Relaxed structures: PtS2 on PtSeS

In the stack, the two sheets are strained by up to about 3% to share a cell.

The stack (Pt14S21Se7), relaxed in r2SCAN+rVV10:
42
Lattice="9.4359 0 0 -4.718 8.1717 0 0 0 22.3764" pbc="T T F"
Se 2.021 0.39 6.977
Se 8.087 1.554 6.976
Se 4.719 2.725 6.974
Se 1.348 3.892 6.977
Se -2.021 5.058 6.977
Se 4.045 6.226 6.978
Se 0.672 7.393 6.976
Pt 0 -0.001 8.357
Pt 6.065 1.167 8.355
Pt 2.697 2.335 8.355
Pt -0.674 3.501 8.354
Pt 5.393 4.669 8.357
Pt 2.022 5.838 8.354
Pt -1.349 7.005 8.355
S 4.044 0.778 9.602
S 0.682 1.944 9.596
S 6.741 3.107 9.6
S 3.371 4.287 9.596
S -0.005 5.445 9.586
S -3.372 6.612 9.603
S 2.692 7.788 9.6
S 5.703 0.95 12.903
S -0.373 2.117 12.909
S 3.005 3.276 12.907
S 6.375 4.453 12.906
S 0.314 5.621 12.92
S 3.683 6.781 12.903
S -2.384 7.956 12.902
Pt 0.311 0.17 14.126
Pt 3.68 1.337 14.131
Pt 7.049 2.505 14.13
Pt 0.984 3.671 14.132
Pt 4.354 4.839 14.128
Pt -1.713 6.007 14.131
Pt 1.66 7.176 14.13
S 7.727 0.56 15.355
S 1.658 1.725 15.354
S 5.026 2.894 15.358
S -1.039 4.061 15.356
S 2.333 5.229 15.355
S 5.7 6.397 15.354
S -0.362 7.564 15.357
